Relaxed surfaces of GaTi2VO8 (Cmce)

Miller indices refer to the conventional cell with roughly a = 5.9 Å, b = 25.6 Å, c = 6.5 Å. A slab's termination, or an adsorbate's site, needn't be the most stable one. Unless it was free, the lattice is the bulk crystal's, which may come from another functional.

A (001) slab (8 Ga, 64 O, 16 Ti and 8 V atoms), relaxed in r2SCAN+rVV10:
96
Lattice="5.8868 0 0 -2.9434 12.6535 0 0 0 27.1006" pbc="T T F"
O 1.56 1.6 7.274
O 4.327 1.6 7.274
O -1.468 7.864 7.272
O 1.468 7.864 7.272
V 2.943 1.541 8.176
Ti 0 7.969 8.327
Ti 2.943 7.987 8.319
O 2.943 12.367 8.337
O 0 9.906 8.417
O 2.943 9.92 8.38
O 0 3.436 8.471
O 0 5.884 8.529
O 2.943 5.864 8.496
O 0 12.355 8.531
O 2.943 3.413 8.646
V 0 1.511 8.731
Ga -1.465 11.099 8.65
Ga 1.465 11.099 8.65
Ti 1.472 4.71 8.883
Ti 4.415 4.71 8.883
O 1.323 1.511 9.813
O 4.563 1.511 9.813
O -1.488 7.942 9.835
O 1.488 7.942 9.835
O -1.59 11.109 10.602
O 1.59 11.109 10.602
O 1.448 4.73 10.668
O 4.439 4.73 10.668
Ti -1.47 7.907 11.636
Ti 1.47 7.907 11.636
V 2.943 11.107 11.63
O 2.943 0.239 11.772
Ga 1.473 1.533 11.821
Ga 4.414 1.533 11.821
O 2.943 2.777 11.829
O 0 9.283 11.778
O 0 2.772 11.937
O 0 6.713 11.874
O 2.943 6.703 11.857
O 2.943 9.263 11.926
O 0 0.24 11.993
Ti 0 4.635 12.116
Ti 2.943 4.646 12.069
V 0 11.103 12.194
O 1.491 4.711 13.231
O 4.396 4.711 13.231
O -1.365 11.099 13.182
O 1.365 11.099 13.182
O 1.579 1.555 13.918
O 4.308 1.555 13.918
O -1.453 7.943 13.869
O 1.453 7.943 13.869
V 2.943 1.551 14.906
Ti 0 8.007 15.031
Ti 2.943 8.019 14.984
O 2.943 12.414 15.107
O 0 3.39 15.174
O 2.943 5.94 15.226
O 0 5.95 15.243
O 2.943 9.882 15.164
O 2.943 3.37 15.322
O 0 9.876 15.272
Ga -1.47 11.12 15.279
Ga 1.47 11.12 15.279
O 0 12.415 15.329
V 0 1.547 15.471
Ti 1.473 4.746 15.465
Ti 4.413 4.746 15.465
O -1.495 7.923 16.433
O 1.495 7.923 16.433
O 1.354 1.544 16.499
O 4.533 1.544 16.499
O 1.455 4.712 17.266
O 4.432 4.712 17.266
O -1.62 11.142 17.288
O 1.62 11.142 17.288
Ti -1.472 7.944 18.218
Ti 1.472 7.944 18.218
V 2.943 11.143 18.369
Ga 1.478 1.554 18.45
Ga 4.409 1.554 18.45
O 0 9.24 18.455
O 2.943 0.299 18.569
O 0 6.789 18.604
O 2.943 6.77 18.572
O 2.943 9.217 18.63
O 0 2.734 18.721
O 2.943 2.747 18.684
O 0 0.286 18.764
Ti 0 4.667 18.781
Ti 2.943 4.685 18.774
V 0 11.113 18.925
O 1.475 4.79 19.829
O 4.412 4.79 19.829
O -1.384 11.053 19.826
O 1.384 11.053 19.826

A (010) slab (4 Ga, 32 O, 8 Ti and 4 V atoms), relaxed in r2SCAN+rVV10:
48
Lattice="5.8868 0 0 0 6.5552 0 0 0 26.56" pbc="T T F"
O 0 1.638 7.305
O 2.943 1.64 7.305
Ti 1.472 1.639 8.361
Ti 4.415 1.639 8.361
O 1.446 3.676 8.461
O 4.441 3.676 8.461
O 1.497 6.156 8.461
O 4.389 6.156 8.461
Ti 2.943 4.87 8.793
Ti 0 4.963 8.793
O 0 1.548 9.859
O 2.943 1.73 9.859
O 2.943 4.857 10.569
O 0 4.976 10.569
V 2.943 1.366 11.619
V 0 1.911 11.619
O 1.582 0.36 11.688
O 4.305 0.36 11.688
O 1.362 2.918 11.688
O 4.525 2.918 11.688
Ga 1.472 4.916 11.891
Ga 4.415 4.916 11.891
O 2.943 4.801 13.095
O 0 5.032 13.095
O 0 1.523 13.465
O 2.943 1.754 13.465
Ga 1.472 1.639 14.669
Ga 4.415 1.639 14.669
O 1.362 3.637 14.872
O 4.525 3.637 14.872
V 0 4.644 14.941
V 2.943 5.189 14.941
O 1.582 6.196 14.872
O 4.305 6.196 14.872
O 0 1.579 15.991
O 2.943 1.698 15.991
O 2.943 4.826 16.701
O 0 5.007 16.701
Ti 0 1.593 17.767
Ti 2.943 1.685 17.767
O 1.497 0.399 18.099
O 4.389 0.399 18.099
O 1.446 2.879 18.099
O 4.441 2.879 18.099
Ti 1.472 4.916 18.199
Ti 4.415 4.916 18.199
O 0 4.917 19.255
O 2.943 4.915 19.255

A (001) slab (12 Ga, 96 O, 24 Ti and 12 V atoms), relaxed in r2SCAN+rVV10 with the first 56 atoms held:
144
Lattice="5.8868 0 0 -2.9434 12.6535 0 0 0 33.6558" pbc="T T F"
O 1.493 4.716 13.195
O 4.394 4.716 13.195
O -1.364 11.109 13.179
O 1.364 11.109 13.179
O 1.579 1.545 13.922
O 4.307 1.545 13.922
O -1.451 7.937 13.905
O 1.451 7.937 13.905
V 2.943 1.541 14.922
O 0 3.381 15.109
O 2.943 9.895 15.135
O 2.943 12.413 15.079
Ti 1.472 4.746 15.189
Ti 4.415 4.746 15.189
O 0 5.93 15.201
O 2.943 5.93 15.178
Ti 0 8.033 15.218
Ti 2.943 8.033 15.16
O 0 9.895 15.244
Ga -1.472 11.124 15.189
Ga 1.472 11.124 15.189
O 2.943 3.381 15.269
O 0 12.413 15.299
V 0 1.541 15.456
O 1.364 1.545 16.456
O 4.523 1.545 16.456
O -1.493 7.937 16.473
O 1.493 7.937 16.473
O 1.451 4.716 17.183
O 4.436 4.716 17.183
O -1.579 11.109 17.199
O 1.579 11.109 17.199
V 2.943 11.113 18.2
O 2.943 0.24 18.356
O 2.943 2.758 18.412
Ti 2.943 4.62 18.438
O 0 9.272 18.387
Ga 1.472 1.53 18.467
Ga 4.415 1.53 18.467
O 0 2.758 18.521
Ti 0 4.62 18.495
O 0 6.723 18.478
O 2.943 6.723 18.455
Ti -1.472 7.908 18.467
Ti 1.472 7.908 18.467
O 2.943 9.272 18.546
O 0 0.24 18.577
V 0 11.113 18.733
O -1.364 11.109 19.734
O 1.364 11.109 19.734
O 1.493 4.716 19.751
O 4.394 4.716 19.751
O 1.579 1.545 20.477
O 4.307 1.545 20.477
O -1.451 7.937 20.46
O 1.451 7.937 20.46
O 1.559 1.589 7.269
O 4.327 1.589 7.269
O -1.467 7.873 7.403
O 1.467 7.873 7.403
V 2.943 1.532 8.169
O 0 3.436 8.432
O 2.943 9.937 8.43
O 2.943 12.375 8.357
O 2.943 5.849 8.492
O 0 5.869 8.538
Ti 0 7.991 8.464
Ti 2.943 8.007 8.455
O 0 9.923 8.474
O 2.943 3.411 8.621
O 0 12.364 8.553
V 0 1.51 8.737
Ga -1.465 11.107 8.68
Ga 1.465 11.107 8.68
Ti 1.471 4.706 8.838
Ti 4.416 4.706 8.838
O 1.322 1.533 9.817
O 4.564 1.533 9.817
O -1.49 7.937 9.955
O 1.49 7.937 9.955
O 1.448 4.719 10.645
O 4.438 4.719 10.645
O -1.583 11.103 10.625
O 1.583 11.103 10.625
V 2.943 11.089 11.65
O 2.943 0.242 11.766
Ga 1.472 1.517 11.84
Ga 4.415 1.517 11.84
O 2.943 2.782 11.827
Ti -1.469 7.898 11.803
Ti 1.469 7.898 11.803
O 0 9.281 11.836
O 0 2.78 11.935
O 0 6.678 11.923
O 2.943 6.675 11.906
O 0 0.243 11.994
Ti 0 4.638 12.032
Ti 2.943 4.645 11.975
O 2.943 9.28 11.98
V 0 11.092 12.183
V 2.943 1.561 21.472
Ti 2.943 8.016 21.624
O 0 3.374 21.676
O 0 5.979 21.749
O 2.943 5.975 21.733
Ti 0 8.009 21.681
O 2.943 9.874 21.721
O 2.943 12.41 21.662
O 2.943 3.373 21.82
O 0 9.872 21.828
Ga -1.472 11.137 21.815
Ga 1.472 11.137 21.815
Ti 1.474 4.756 21.852
Ti 4.413 4.756 21.852
O 0 12.411 21.89
V 0 1.565 22.006
O 1.36 1.551 23.03
O 4.526 1.551 23.03
O -1.495 7.934 23.011
O 1.495 7.934 23.011
O 1.453 4.717 23.701
O 4.434 4.717 23.701
O -1.621 11.121 23.839
O 1.621 11.121 23.839
Ti -1.472 7.947 24.818
Ti 1.472 7.947 24.818
V 2.943 11.143 24.919
Ga 1.478 1.547 24.976
Ga 4.409 1.547 24.976
O 0 9.242 25.034
O 2.943 0.29 25.103
O 2.943 6.784 25.117
O 0 2.716 25.226
O 2.943 2.73 25.182
Ti 0 4.646 25.2
Ti 2.943 4.662 25.192
O 0 6.805 25.164
O 2.943 9.218 25.224
O 0 0.278 25.299
V 0 11.121 25.487
O 1.476 4.78 26.253
O 4.411 4.78 26.253
O -1.384 11.065 26.387
O 1.384 11.065 26.387
